Relaxed surfaces of CaBa2Cu2Si2 (R-3m)

Miller indices refer to the conventional cell with roughly a = 4.2 Å, c = 38.2 Å. A slab's termination, or an adsorbate's site, needn't be the most stable one. Unless it was free, the lattice is the bulk crystal's, which may come from another functional.

A (0001) slab (2 Ba, 1 Ca, 2 Cu and 2 Si atoms, net moment 0.4 μB), relaxed in r2SCAN+rVV10:
7
Lattice="4.2031 0 0 -2.1016 3.64 0 0 0 24.2036" pbc="T T F"
Ba 0 0 8.015
Si 0 2.427 10.104
Cu 2.102 1.213 10.217
Ca 0 0 12.102
Cu 0 2.427 13.986
Si 2.102 1.213 14.099
Ba 0 0 16.189
